Relaxed structures from a DFT study of the reaction O-H* + Hf(OiPr)4 → O-Hf(OiPr)3* + iPrOH (first ligand exchange) on hydroxylated monoclinic HfO2(-111), with 2.3 terminal OH and 2.3 bridging OH per nm²

They can include metastable forms and reference structures, such as a clean host or a free molecule. Learned potentials proposed many of the starting structures, and made any amorphous part.

A slab (C12H40Hf37O82), relaxed in r2SCAN+rVV10 with the first 45 atoms held:
171
Lattice="11.8704 0 0 -4.9449 11.0328 0 0 0 32.5" pbc="T T F"
H 5.751 0.775 6.004
H 0.148 4.439 6
H 6.411 8.122 6.001
O 6.536 0.742 6.556
O 0.933 4.409 6.553
O 7.196 8.091 6.554
H 7.313 2.317 6.789
H 1.708 5.995 6.787
H -3.897 9.674 6.787
O 7.827 3.063 7.194
O 2.221 6.74 7.193
O -3.384 10.418 7.194
O 10.59 0.437 7.717
O 4.985 4.115 7.717
O -0.62 7.793 7.717
O 4.18 0.523 7.891
O -1.425 4.201 7.891
O 4.84 7.878 7.891
O 1.743 1.992 8.309
Hf 9.5 2.307 8.263
O 8.008 5.67 8.308
Hf 3.895 5.984 8.263
O 2.403 9.348 8.307
Hf -1.71 9.662 8.263
Hf 6.26 0.164 8.485
O 8.253 0.694 8.528
Hf 3.756 2.563 8.468
Hf 0.655 3.841 8.484
O 2.648 4.372 8.528
Hf -1.849 6.241 8.467
Hf 6.92 7.519 8.484
O -2.957 8.05 8.527
Hf 4.416 9.918 8.467
Hf 0.508 0.409 8.787
Hf 6.774 4.087 8.787
Hf 1.168 7.764 8.787
O 5.817 2.115 9.188
O 0.213 5.793 9.187
O 6.478 9.47 9.187
O -0.555 2.245 9.378
O 5.71 5.923 9.378
O 0.105 9.6 9.378
O 8.502 3.201 9.729
O 2.897 6.879 9.728
O -2.708 10.556 9.728
O 3.695 2.762 10.426
O -1.911 6.46 10.442
O 4.371 10.124 10.436
O 6.609 0.137 10.785
O 1.003 3.827 10.787
O 7.292 7.515 10.806
O 0.211 0.287 10.945
O 6.474 3.985 10.936
O 0.862 7.665 10.946
Hf 5.491 1.971 11.284
Hf -0.134 5.67 11.32
Hf 6.165 9.328 11.296
Hf -0.267 2.275 11.528
Hf 6 5.97 11.531
O 4.22 0.413 11.623
O -1.387 4.08 11.604
O 4.883 7.776 11.586
Hf 0.387 9.638 11.597
O 9.629 1.663 11.667
Hf 8.51 3.476 11.746
O 4.025 5.373 11.674
Hf 2.9 7.185 11.746
O -1.591 9.032 11.695
Hf -2.689 10.84 11.756
Hf 8.358 0.111 11.979
Hf 2.754 3.818 11.956
Hf -2.816 7.456 12.037
O 1.783 1.784 12.347
O 8.038 5.467 12.362
O 2.43 9.162 12.353
O 7.22 1.932 12.485
O 1.627 5.649 12.494
O -3.972 9.304 12.568
O 4.56 3.025 12.813
O -1.076 6.636 12.89
O 5.219 10.319 12.867
O -0.276 2.532 13.551
O 6.003 6.296 13.561
O 0.356 9.889 13.626
O 8.791 3.438 13.872
O 3.217 7.206 13.904
O 2.425 3.713 14.029
O -2.372 10.87 13.975
O 8.05 0.003 14.078
O -3.15 7.358 14.177
Hf 1.475 1.702 14.474
Hf 7.73 5.331 14.462
Hf 2.097 9.046 14.492
O 5.594 1.446 14.785
Hf 7.592 1.919 14.807
Hf 4.5 3.28 14.757
O 0.004 5.047 14.811
Hf 1.984 5.62 14.795
Hf -3.584 9.314 14.81
Hf 5.16 10.575 14.818
O 6.315 8.777 14.939
O 0.259 0.109 15
Hf -1.27 3.427 15.016
O 6.512 3.793 14.965
Hf -1.11 6.819 14.97
Hf 4.998 7.164 15.031
O 0.921 7.437 15.002
Hf -0.606 10.946 15.188
O 9.681 1.551 15.44
O 4.082 5.287 15.411
O 3.253 1.803 15.469
O 9.479 5.19 15.454
O -1.471 8.902 15.544
O 3.931 9.02 15.55
O 1.18 10.103 16.047
O 0.432 2.702 16.076
O 6.689 6.344 16.11
H 0.956 3.455 16.463
H 7.254 7.019 16.519
H 1.662 10.79 16.558
O 1.779 4.955 16.722
O 7.337 1.442 16.771
O -3.562 8.921 16.881
H 2.615 4.89 17.192
O -1.262 6.823 17.158
O -1.274 10.879 17.235
H 8.155 1.414 17.276
H -0.984 4.809 17.383
H 7.579 9.127 17.471
H 3.817 1.851 17.627
H 1.421 1.21 17.651
H 8.445 5.301 17.67
Hf -1.43 8.825 17.759
H 2.885 9.242 17.848
C -1.31 5.655 18.003
C 3.51 0.95 18.162
C 2.046 1.075 18.534
C 9.146 5.41 18.495
O 0.323 8.802 18.56
H 0.678 5.906 18.758
C 2.622 9.468 18.882
H 2.363 10.527 18.951
H 1.722 0.179 19.068
H 5.445 0.663 19.062
H 9.115 4.499 19.099
C -0.326 5.761 19.148
H 8.824 6.242 19.124
H 1.895 1.937 19.189
H 1.767 7.55 19.238
H 6.921 7.858 19.212
C 1.46 8.6 19.35
C 4.405 0.774 19.371
O -2.429 8.735 19.416
H 3.498 9.287 19.512
H 6.892 9.605 19.579
H -0.346 4.831 19.723
H -0.59 6.585 19.814
H 4.324 1.655 20.011
C 7.104 8.61 19.985
H -0.832 10.931 19.952
C -3.325 8.538 20.475
H 6.403 8.427 20.802
C 1.14 8.845 20.82
H -3.151 7.528 20.879
H 0.933 9.902 20.996
H 0.264 8.269 21.122
H -3.244 10.559 21.24
H 1.983 8.551 21.45
C -3.052 9.541 21.586
H -2.01 9.478 21.903
H -3.691 9.344 22.448

A slab (C12H40Hf37O82), relaxed in r2SCAN+rVV10 with the first 45 atoms held:
171
Lattice="11.8704 0 0 -4.9449 11.0328 0 0 0 32.5" pbc="T T F"
H 5.751 0.775 6.004
H 0.148 4.439 6
H 6.411 8.122 6.001
O 6.536 0.742 6.556
O 0.933 4.409 6.553
O 7.196 8.091 6.554
H 7.313 2.317 6.789
H 1.708 5.995 6.787
H -3.897 9.674 6.787
O 7.827 3.063 7.194
O 2.221 6.74 7.193
O -3.384 10.418 7.194
O 10.59 0.437 7.717
O 4.985 4.115 7.717
O -0.62 7.793 7.717
O 4.18 0.523 7.891
O -1.425 4.201 7.891
O 4.84 7.878 7.891
O 1.743 1.992 8.309
Hf 9.5 2.307 8.263
O 8.008 5.67 8.308
Hf 3.895 5.984 8.263
O 2.403 9.348 8.307
Hf -1.71 9.662 8.263
Hf 6.26 0.164 8.485
O 8.253 0.694 8.528
Hf 3.756 2.563 8.468
Hf 0.655 3.841 8.484
O 2.648 4.372 8.528
Hf -1.849 6.241 8.467
Hf 6.92 7.519 8.484
O -2.957 8.05 8.527
Hf 4.416 9.918 8.467
Hf 0.508 0.409 8.787
Hf 6.774 4.087 8.787
Hf 1.168 7.764 8.787
O 5.817 2.115 9.188
O 0.213 5.793 9.187
O 6.478 9.47 9.187
O -0.555 2.245 9.378
O 5.71 5.923 9.378
O 0.105 9.6 9.378
O 8.502 3.201 9.729
O 2.897 6.879 9.728
O -2.708 10.556 9.728
O 3.695 2.76 10.426
O -1.911 6.46 10.442
O 4.37 10.123 10.436
O 6.609 0.137 10.786
O 1.002 3.828 10.786
O 7.292 7.515 10.806
O 0.21 0.286 10.945
O 6.474 3.984 10.936
O 0.863 7.666 10.946
Hf 5.491 1.97 11.284
Hf -0.135 5.671 11.32
Hf 6.165 9.328 11.296
Hf -0.268 2.274 11.526
Hf 6 5.97 11.532
O 4.22 0.413 11.626
O -1.388 4.081 11.605
O 4.884 7.776 11.588
Hf 0.387 9.638 11.597
O 9.628 1.664 11.666
Hf 8.509 3.477 11.746
O 4.024 5.373 11.673
Hf 2.9 7.186 11.746
O -1.59 9.032 11.694
Hf -2.69 10.838 11.758
Hf 8.358 0.111 11.98
Hf 2.754 3.817 11.954
Hf -2.817 7.458 12.039
O 1.782 1.783 12.343
O 8.036 5.468 12.362
O 2.43 9.162 12.355
O 7.22 1.932 12.486
O 1.627 5.65 12.494
O -3.973 9.303 12.57
O 4.563 3.026 12.812
O -1.075 6.64 12.891
O 5.219 10.32 12.866
O -0.279 2.528 13.548
O 6.001 6.293 13.563
O 0.358 9.888 13.628
O 8.791 3.441 13.873
O 3.216 7.207 13.905
O 2.424 3.711 14.023
O -2.376 10.866 13.972
O 8.047 0.003 14.078
O -3.152 7.356 14.178
Hf 1.471 1.699 14.469
Hf 7.731 5.332 14.463
Hf 2.098 9.044 14.495
O 5.597 1.441 14.792
Hf 7.593 1.917 14.807
Hf 4.503 3.28 14.754
O 0.004 5.048 14.803
Hf 1.984 5.615 14.788
Hf -3.586 9.311 14.822
Hf 5.162 10.576 14.816
O 6.316 8.774 14.942
O 0.261 0.106 15.005
Hf -1.268 3.429 15.013
O 6.514 3.79 14.967
Hf -1.109 6.823 14.97
Hf 4.998 7.164 15.034
O 0.923 7.435 15.008
Hf -0.61 10.942 15.184
O 9.68 1.553 15.439
O 4.077 5.284 15.409
O 3.254 1.801 15.451
O 9.483 5.196 15.454
O -1.482 8.905 15.539
O 3.935 9.026 15.539
O 0.431 2.701 16.069
O 6.683 6.336 16.108
O 1.169 10.086 16.069
H 0.959 3.455 16.455
H 7.246 6.994 16.546
H 1.654 10.791 16.556
O 1.772 4.926 16.711
O 7.342 1.415 16.771
O -3.561 8.901 16.902
H 2.604 4.866 17.188
O -1.233 6.841 17.163
O -1.296 10.885 17.225
H 8.162 1.4 17.272
H -0.97 4.825 17.398
H 7.607 9.096 17.528
H 1.324 1.12 17.629
H 3.641 1.872 17.562
H 8.478 5.198 17.6
H 2.784 8.76 17.688
H 1.994 7.18 17.784
Hf -1.452 8.84 17.776
C -1.316 5.671 18.008
C 3.418 0.968 18.129
C 9.118 5.437 18.444
C 2.448 7.98 18.371
C 1.951 0.998 18.512
O 0.226 8.831 18.719
H 0.656 5.889 18.83
H 5.4 0.936 18.949
H 8.728 6.331 18.933
H 3.319 7.581 18.901
H 1.667 0.08 19.027
H 1.756 1.843 19.178
H 9.072 4.612 19.159
C -0.366 5.772 19.183
C 4.37 0.899 19.303
H 2.214 10.561 19.304
C 1.442 8.549 19.363
O -2.551 8.784 19.413
H -0.426 4.854 19.771
H -0.624 6.613 19.828
H -0.708 11.017 19.879
H 4.198 1.754 19.962
C 2.003 9.787 20.046
H 1.244 7.792 20.137
H 2.933 9.537 20.56
C -2.352 8.753 20.818
H 1.303 10.191 20.778
H -2.491 6.59 21.025
H -1.268 8.754 21.019
H -2.514 10.903 21.121
H 7.841 7.449 21.172
H -4.041 10.02 21.242
C -2.963 7.491 21.411
C -2.973 9.98 21.47
H -2.855 7.494 22.497
H -2.855 9.93 22.554

A slab (C12H40Hf37O82), relaxed in r2SCAN+rVV10 with the first 45 atoms held:
171
Lattice="11.8704 0 0 -4.9449 11.0328 0 0 0 32.5" pbc="T T F"
H 5.751 0.775 6.004
H 0.148 4.439 6
H 6.411 8.122 6.001
O 6.536 0.742 6.556
O 0.933 4.409 6.553
O 7.196 8.091 6.554
H 7.313 2.317 6.789
H 1.708 5.995 6.787
H -3.897 9.674 6.787
O 7.827 3.063 7.194
O 2.221 6.74 7.193
O -3.384 10.418 7.194
O 10.59 0.437 7.717
O 4.985 4.115 7.717
O -0.62 7.793 7.717
O 4.18 0.523 7.891
O -1.425 4.201 7.891
O 4.84 7.878 7.891
O 1.743 1.992 8.309
Hf 9.5 2.307 8.263
O 8.008 5.67 8.308
Hf 3.895 5.984 8.263
O 2.403 9.348 8.307
Hf -1.71 9.662 8.263
Hf 6.26 0.164 8.485
O 8.253 0.694 8.528
Hf 3.756 2.563 8.468
Hf 0.655 3.841 8.484
O 2.648 4.372 8.528
Hf -1.849 6.241 8.467
Hf 6.92 7.519 8.484
O -2.957 8.05 8.527
Hf 4.416 9.918 8.467
Hf 0.508 0.409 8.787
Hf 6.774 4.087 8.787
Hf 1.168 7.764 8.787
O 5.817 2.115 9.188
O 0.213 5.793 9.187
O 6.478 9.47 9.187
O -0.555 2.245 9.378
O 5.71 5.923 9.378
O 0.105 9.6 9.378
O 8.502 3.201 9.729
O 2.897 6.879 9.728
O -2.708 10.556 9.728
O 3.696 2.762 10.427
O -1.909 6.46 10.442
O 4.368 10.12 10.435
O 6.608 0.137 10.786
O 1.004 3.828 10.787
O 7.291 7.513 10.806
O 0.21 0.287 10.944
O 6.474 3.984 10.936
O 0.863 7.666 10.946
Hf 5.491 1.972 11.284
Hf -0.133 5.671 11.321
Hf 6.163 9.327 11.294
Hf -0.267 2.276 11.526
Hf 5.999 5.968 11.532
O 4.22 0.413 11.623
O -1.387 4.081 11.601
O 4.883 7.775 11.592
Hf 0.386 9.638 11.602
O 9.629 1.664 11.666
Hf 8.511 3.477 11.746
O 4.023 5.374 11.672
Hf 2.898 7.187 11.748
O -1.591 9.031 11.696
Hf -2.688 10.84 11.755
Hf 8.357 0.111 11.977
Hf 2.755 3.818 11.958
Hf -2.814 7.452 12.035
O 1.782 1.784 12.343
O 8.038 5.466 12.361
O 2.424 9.162 12.361
O 7.22 1.932 12.486
O 1.627 5.651 12.495
O -3.972 9.302 12.564
O 4.565 3.026 12.816
O -1.073 6.636 12.893
O 5.217 10.324 12.859
O -0.271 2.541 13.549
O 5.998 6.278 13.563
O 0.348 9.89 13.636
O 8.796 3.442 13.873
O 3.213 7.209 13.909
O 2.425 3.715 14.028
O -2.374 10.868 13.967
O 8.047 0.001 14.076
O -3.152 7.352 14.17
Hf 1.472 1.699 14.468
Hf 7.733 5.329 14.463
Hf 2.09 9.05 14.504
O 5.601 1.441 14.808
Hf 7.597 1.916 14.803
Hf 4.506 3.281 14.76
O 0.008 5.049 14.818
Hf 1.986 5.619 14.798
Hf -3.594 9.312 14.79
Hf 5.156 10.573 14.809
O 6.305 8.771 14.904
O 0.257 0.105 14.991
Hf -1.264 3.428 15.019
O 6.521 3.787 14.978
Hf -1.11 6.823 14.975
Hf 4.997 7.163 15.029
O 0.919 7.439 15.011
Hf -0.621 10.944 15.199
O 9.695 1.551 15.426
O 3.259 1.801 15.442
O 4.081 5.285 15.412
O 9.485 5.193 15.457
O 3.931 9.028 15.548
O -1.5 8.905 15.553
O 0.442 2.69 16.083
O 6.689 6.343 16.106
O 1.158 10.103 16.074
H 0.964 3.449 16.462
H 7.261 7.012 16.516
H 1.66 10.799 16.557
O 1.782 4.95 16.726
O 7.399 1.393 16.763
O -3.628 8.868 16.854
H 8.237 1.367 17.232
H 2.618 4.889 17.196
O -1.252 6.842 17.165
O -1.433 10.888 17.221
H 5.102 1.998 17.431
H -0.853 4.851 17.399
H 7.49 9.02 17.43
H 2.589 1.657 17.519
H 8.54 5.139 17.612
Hf -1.547 8.827 17.774
H 2.791 8.956 17.812
C -1.26 5.668 18.009
H 2.104 7.336 17.959
C 3.269 1.007 18.072
C 4.56 1.748 18.346
C 9.198 5.333 18.455
C 2.455 8.202 18.525
O 0.167 8.929 18.648
H 5.236 1.14 18.947
H 4.352 2.673 18.89
H 0.677 6.063 18.854
H 8.793 6.166 19.03
H 9.212 4.45 19.099
H 3.306 7.899 19.142
H 1.637 0.099 19.159
C -0.332 5.841 19.194
H 6.63 9.248 19.299
H 1.992 10.805 19.263
C 2.585 0.602 19.361
H 6.854 7.485 19.427
O -2.599 8.601 19.387
C 1.334 8.758 19.398
H -0.307 4.91 19.766
H -0.685 6.64 19.848
H 2.372 1.5 19.945
C 6.938 8.435 19.964
C 1.747 10.075 20.039
H -1.731 10.973 19.961
H 1.123 8.035 20.201
C -3.503 8.646 20.454
H 2.625 9.935 20.673
H 0.937 10.475 20.652
H 6.237 8.419 20.8
H -3.443 9.649 20.904
H 8.657 6.614 21.156
C -3.112 7.636 21.524
H -2.074 7.793 21.822
H 8.124 7.749 22.406

A slab (C12H40Hf37O82), relaxed in r2SCAN+rVV10 with the first 45 atoms held:
171
Lattice="11.8704 0 0 -4.9449 11.0328 0 0 0 32.5" pbc="T T F"
H 5.751 0.775 6.004
H 0.148 4.439 6
H 6.411 8.122 6.001
O 6.536 0.742 6.556
O 0.933 4.409 6.553
O 7.196 8.091 6.554
H 7.313 2.317 6.789
H 1.708 5.995 6.787
H -3.897 9.674 6.787
O 7.827 3.063 7.194
O 2.221 6.74 7.193
O -3.384 10.418 7.194
O 10.59 0.437 7.717
O 4.985 4.115 7.717
O -0.62 7.793 7.717
O 4.18 0.523 7.891
O -1.425 4.201 7.891
O 4.84 7.878 7.891
O 1.743 1.992 8.309
Hf 9.5 2.307 8.263
O 8.008 5.67 8.308
Hf 3.895 5.984 8.263
O 2.403 9.348 8.307
Hf -1.71 9.662 8.263
Hf 6.26 0.164 8.485
O 8.253 0.694 8.528
Hf 3.756 2.563 8.468
Hf 0.655 3.841 8.484
O 2.648 4.372 8.528
Hf -1.849 6.241 8.467
Hf 6.92 7.519 8.484
O -2.957 8.05 8.527
Hf 4.416 9.918 8.467
Hf 0.508 0.409 8.787
Hf 6.774 4.087 8.787
Hf 1.168 7.764 8.787
O 5.817 2.116 9.188
O 0.213 5.793 9.187
O 6.478 9.47 9.187
O -0.556 2.245 9.378
O 5.71 5.923 9.378
O 0.104 9.6 9.378
O 8.502 3.201 9.728
O 2.897 6.879 9.728
O -2.708 10.556 9.728
O 3.696 2.761 10.427
O -1.91 6.459 10.442
O 4.368 10.12 10.435
O 6.608 0.137 10.787
O 1.004 3.828 10.788
O 7.291 7.513 10.806
O 0.209 0.287 10.944
O 6.474 3.983 10.936
O 0.862 7.666 10.947
Hf 5.492 1.972 11.284
Hf -0.132 5.671 11.321
Hf 6.163 9.328 11.294
Hf -0.267 2.276 11.527
Hf 6 5.968 11.533
O 4.22 0.413 11.623
O -1.387 4.081 11.601
O 4.883 7.775 11.593
Hf 0.385 9.638 11.603
O 9.629 1.664 11.668
Hf 8.511 3.478 11.745
O 4.024 5.374 11.673
Hf 2.898 7.187 11.747
O -1.591 9.032 11.696
Hf -2.687 10.841 11.754
Hf 8.357 0.11 11.977
Hf 2.755 3.818 11.958
Hf -2.814 7.452 12.035
O 1.782 1.785 12.344
O 8.038 5.465 12.361
O 2.423 9.163 12.36
O 7.221 1.933 12.488
O 1.627 5.65 12.495
O -3.973 9.304 12.563
O 4.565 3.025 12.816
O -1.073 6.636 12.892
O 5.214 10.322 12.86
O -0.27 2.543 13.551
O 6 6.279 13.564
O 0.346 9.89 13.637
O 8.798 3.445 13.874
O 3.214 7.21 13.908
O 2.426 3.714 14.028
O -2.373 10.871 13.968
O 8.045 -0.001 14.077
O -3.153 7.351 14.169
Hf 1.472 1.7 14.469
Hf 7.734 5.33 14.465
Hf 2.09 9.05 14.502
O 5.601 1.438 14.811
Hf 7.597 1.918 14.799
Hf 4.507 3.28 14.759
O 0.007 5.049 14.816
Hf 1.987 5.619 14.796
Hf -3.596 9.314 14.784
Hf 5.154 10.571 14.81
O 6.302 8.772 14.904
O 0.254 0.106 14.984
Hf -1.264 3.429 15.021
O 6.521 3.786 14.977
Hf -1.11 6.825 14.975
Hf 4.996 7.162 15.03
O 0.919 7.44 15.008
Hf -0.624 10.942 15.204
O 9.692 1.552 15.425
O 3.261 1.803 15.448
O 4.083 5.285 15.409
O 9.485 5.196 15.465
O -1.509 8.902 15.551
O 3.927 9.024 15.555
O 0.442 2.69 16.085
O 6.689 6.341 16.108
O 1.161 10.1 16.078
H 0.967 3.446 16.463
H 7.26 7.008 16.522
H 1.676 10.81 16.53
O 1.787 4.947 16.721
O 7.392 1.385 16.758
O -3.64 8.885 16.848
H 8.227 1.356 17.233
H 2.619 4.899 17.2
O -1.23 6.847 17.164
O -1.458 10.88 17.212
H -0.777 4.866 17.378
H 7.47 9.03 17.415
H 2.641 1.682 17.517
H 5.164 1.9 17.555
H 8.613 5.123 17.664
H 2.411 8.209 17.721
Hf -1.577 8.816 17.775
C -1.184 5.669 18.006
C 3.258 0.985 18.084
C 4.569 1.657 18.438
C 9.297 5.298 18.491
O 0.123 8.996 18.661
H 1.601 10.389 18.676
H 0.763 6.137 18.764
C 2.456 8.434 18.787
H 4.378 2.579 18.992
H 3.44 8.853 19.012
H 1.541 0.107 19.06
H 5.185 1.005 19.061
H 9.349 4.393 19.102
H 8.901 6.103 19.11
C -0.214 5.865 19.152
H 6.556 9.033 19.238
C 1.358 9.427 19.151
C 2.49 0.58 19.324
H 6.893 7.296 19.427
H 2.339 7.506 19.351
O -2.638 8.564 19.378
H -0.123 4.927 19.707
H -0.564 6.643 19.834
H 2.268 1.474 19.911
C 6.908 8.265 19.934
H -1.881 10.924 19.948
C -3.557 8.588 20.432
C 1.266 9.636 20.656
H 6.196 8.232 20.762
H -3.57 9.609 20.845
H 0.485 10.36 20.897
H 1.02 8.691 21.148
H 2.213 10.003 21.059
H 8.732 6.607 21.207
C -3.111 7.645 21.541
H -2.088 7.883 21.837
H 8.111 7.743 22.414

A slab (H12Hf36O78), relaxed in r2SCAN+rVV10 with the first 45 atoms held:
126
Lattice="11.8704 0 0 -4.9449 11.0328 0 0 0 32.5" pbc="T T F"
H 5.751 0.775 6.004
H 0.148 4.439 6
H 6.411 8.122 6.001
O 6.536 0.742 6.556
O 0.933 4.409 6.553
O 7.196 8.091 6.554
H 7.313 2.317 6.789
H 1.708 5.995 6.787
H -3.897 9.674 6.787
O 7.827 3.063 7.194
O 2.221 6.74 7.193
O -3.384 10.418 7.194
O 10.59 0.437 7.717
O 4.985 4.115 7.717
O -0.62 7.793 7.717
O 4.18 0.523 7.891
O -1.425 4.201 7.891
O 4.84 7.878 7.891
O 1.743 1.992 8.309
Hf 9.5 2.307 8.263
O 8.008 5.67 8.308
Hf 3.895 5.984 8.263
O 2.403 9.348 8.307
Hf -1.71 9.662 8.263
Hf 6.26 0.164 8.485
O 8.253 0.694 8.528
Hf 3.756 2.563 8.468
Hf 0.655 3.841 8.484
O 2.648 4.372 8.528
Hf -1.849 6.241 8.467
Hf 6.92 7.519 8.484
O -2.957 8.05 8.527
Hf 4.416 9.918 8.467
Hf 0.508 0.409 8.787
Hf 6.774 4.087 8.787
Hf 1.168 7.764 8.787
O 5.817 2.116 9.188
O 0.213 5.793 9.187
O 6.478 9.47 9.187
O -0.556 2.245 9.378
O 5.71 5.923 9.378
O 0.104 9.6 9.378
O 8.502 3.201 9.728
O 2.897 6.879 9.728
O -2.708 10.556 9.728
O 3.699 2.769 10.435
O -1.907 6.45 10.436
O 4.359 10.119 10.433
O 6.612 0.147 10.785
O 1.008 3.827 10.787
O 7.276 7.502 10.789
O 0.206 0.299 10.939
O 6.472 3.978 10.938
O 0.864 7.655 10.939
Hf 5.49 1.977 11.297
Hf -0.116 5.656 11.298
Hf 6.154 9.33 11.294
Hf -0.266 2.277 11.547
Hf 5.999 5.954 11.547
Hf 0.392 9.632 11.548
O 4.223 0.414 11.615
O -1.38 4.09 11.616
O 4.887 7.767 11.619
O 9.627 1.679 11.678
O 4.022 5.36 11.679
O -1.585 9.037 11.685
Hf 8.513 3.492 11.75
Hf 2.907 7.173 11.751
Hf -2.7 10.85 11.754
Hf 8.359 0.117 11.983
Hf 2.756 3.797 11.987
Hf -2.851 7.475 11.997
O 1.771 1.796 12.356
O 8.038 5.469 12.357
O 2.433 9.147 12.355
O 7.236 1.95 12.5
O 1.632 5.63 12.504
O -3.975 9.307 12.508
O 4.552 3.007 12.848
O 5.211 10.356 12.842
O -1.062 6.678 12.852
O -0.277 2.536 13.578
O 5.992 6.213 13.581
O 0.396 9.911 13.574
O 8.805 3.519 13.92
O 3.205 7.203 13.922
O -2.41 10.891 13.928
O 2.429 3.66 14.085
O -3.195 7.329 14.102
O 3.088 11.015 14.08
Hf 1.473 1.684 14.515
Hf 7.746 5.348 14.506
Hf 2.13 9.037 14.513
O 5.597 1.392 14.74
O -0.003 5.064 14.746
Hf 7.59 1.924 14.806
Hf 4.496 3.211 14.812
Hf 1.986 5.604 14.809
Hf -1.111 6.886 14.817
O 6.257 8.749 14.771
Hf -3.602 9.289 14.822
Hf 5.153 10.569 14.8
O 0.237 0.099 14.998
Hf -1.256 3.464 15.041
O 6.51 3.772 15.005
Hf 5.006 7.145 15.03
O 0.909 7.447 14.998
Hf -0.598 10.82 15.041
O -1.524 8.905 15.333
O 9.665 1.566 15.408
O 4.066 5.249 15.41
O 3.267 1.668 15.575
O -2.342 5.328 15.574
O 3.922 9.022 15.577
O 0.419 2.71 16.105
O 6.695 6.384 16.112
O 1.079 10.066 16.099
H 0.935 3.459 16.506
H 7.247 7.078 16.526
H 1.592 10.812 16.507
O 7.305 1.337 16.732
O 1.705 5.009 16.733
O -3.762 8.9 16.788
H 8.09 1.305 17.285
H 2.49 4.97 17.285
H 7.364 9.195 17.318

A slab (C9H32Hf37O81), relaxed in r2SCAN+rVV10 with the first 45 atoms held:
159
Lattice="11.8704 0 0 -4.9449 11.0328 0 0 0 32.5" pbc="T T F"
H 5.751 0.775 6.004
H 0.148 4.439 6
H 6.411 8.122 6.001
O 6.536 0.742 6.556
O 0.933 4.409 6.553
O 7.196 8.091 6.554
H 7.313 2.317 6.789
H 1.708 5.995 6.787
H -3.897 9.674 6.787
O 7.827 3.063 7.194
O 2.221 6.74 7.193
O -3.384 10.418 7.194
O 10.59 0.437 7.717
O 4.985 4.115 7.717
O -0.62 7.793 7.717
O 4.18 0.523 7.891
O -1.425 4.201 7.891
O 4.84 7.878 7.891
O 1.743 1.992 8.309
Hf 9.5 2.307 8.263
O 8.008 5.67 8.308
Hf 3.895 5.984 8.263
O 2.403 9.348 8.307
Hf -1.71 9.662 8.263
Hf 6.26 0.164 8.485
O 8.253 0.694 8.528
Hf 3.756 2.563 8.468
Hf 0.655 3.841 8.484
O 2.648 4.372 8.528
Hf -1.849 6.241 8.467
Hf 6.92 7.519 8.484
O -2.957 8.05 8.527
Hf 4.416 9.918 8.467
Hf 0.508 0.409 8.787
Hf 6.774 4.087 8.787
Hf 1.168 7.764 8.787
O 5.817 2.115 9.188
O 0.213 5.793 9.187
O 6.478 9.47 9.187
O -0.555 2.245 9.378
O 5.71 5.923 9.378
O 0.105 9.6 9.378
O 8.502 3.201 9.729
O 2.897 6.879 9.728
O -2.708 10.556 9.728
O 3.696 2.759 10.429
O -1.908 6.456 10.441
O 4.363 10.118 10.433
O 6.608 0.144 10.786
O 1.005 3.827 10.786
O 7.286 7.506 10.804
O 0.208 0.293 10.941
O 6.473 3.981 10.937
O 0.863 7.661 10.946
Hf 5.492 1.974 11.288
Hf -0.128 5.666 11.314
Hf 6.158 9.329 11.294
Hf -0.268 2.276 11.533
Hf 6 5.961 11.54
O 4.224 0.413 11.625
O -1.386 4.084 11.604
O 4.886 7.771 11.609
Hf 0.389 9.636 11.591
O 9.625 1.675 11.667
Hf 8.511 3.486 11.747
O 4.02 5.366 11.666
Hf 2.902 7.18 11.745
O -1.584 9.032 11.701
Hf -2.688 10.845 11.754
Hf 8.358 0.117 11.976
Hf 2.754 3.808 11.962
Hf -2.821 7.454 12.026
O 1.776 1.789 12.347
O 8.039 5.466 12.365
O 2.432 9.158 12.352
O 7.224 1.941 12.498
O 1.628 5.64 12.501
O -3.966 9.306 12.528
O 4.559 3.019 12.827
O 5.209 10.354 12.842
O -1.068 6.638 12.886
O -0.275 2.543 13.561
O 5.984 6.219 13.572
O 0.369 9.895 13.623
O 8.796 3.473 13.89
O 3.212 7.199 13.906
O 2.422 3.692 14.041
O -2.389 10.892 13.967
O -3.167 7.33 14.149
O 3.098 11.029 14.079
Hf 1.475 1.697 14.485
Hf 7.736 5.341 14.488
Hf 2.109 9.036 14.496
O 6.256 8.752 14.74
O 5.599 1.427 14.786
Hf 7.593 1.926 14.803
Hf 4.499 3.264 14.776
O 0.002 5.047 14.814
Hf 1.989 5.609 14.789
Hf -3.654 9.309 14.77
Hf 5.14 10.566 14.801
Hf -1.104 6.819 14.937
O 0.227 0.11 14.972
Hf -1.271 3.427 15.032
O 6.516 3.784 15.006
Hf 4.996 7.155 15.024
O 0.917 7.433 14.988
Hf -0.6 10.918 15.158
O 9.666 1.56 15.432
O 4.069 5.266 15.409
O -1.527 8.922 15.43
O 3.256 1.78 15.517
O 9.494 5.216 15.534
O 3.931 9.014 15.563
O 0.427 2.692 16.099
O 6.686 6.393 16.108
O 1.188 10.068 16.075
H 0.958 3.448 16.47
H 7.197 7.122 16.511
H 1.692 10.8 16.506
O 1.778 4.951 16.721
O 7.334 1.386 16.761
O -3.773 8.865 16.765
H 2.617 4.882 17.185
O -1.151 7.035 17.182
H 8.156 1.354 17.259
O -1.194 10.737 17.252
H -0.519 5.12 17.514
Hf -2.013 8.862 17.529
H 4.668 1.499 17.624
H 2.222 1.756 17.946
H 8.892 5.246 17.95
C -0.94 5.939 18.105
C 4.11 0.748 18.195
H 1.012 6.66 18.619
C -2.258 5.513 18.724
C 2.845 1.367 18.752
H 0.958 10.751 18.798
C 0.097 6.359 19.127
C 5.031 0.184 19.259
H 2.273 0.618 19.306
H -2.674 6.321 19.329
H 3.091 2.184 19.434
H 9.765 4.648 19.374
O -2.334 8.913 19.437
H -0.279 7.187 19.733
H 0.331 5.524 19.792
H 6.988 9.356 19.85
H 5.38 0.99 19.908
H -0.436 10.478 19.87
H 7.332 7.7 20.365
C 7.467 8.754 20.622
C -2.921 9.084 20.705
H -2.81 10.142 20.984
H -2.286 7.179 21.503
H 6.971 8.944 21.576
C -2.194 8.241 21.74
H -1.134 8.497 21.769
H -2.616 8.41 22.733
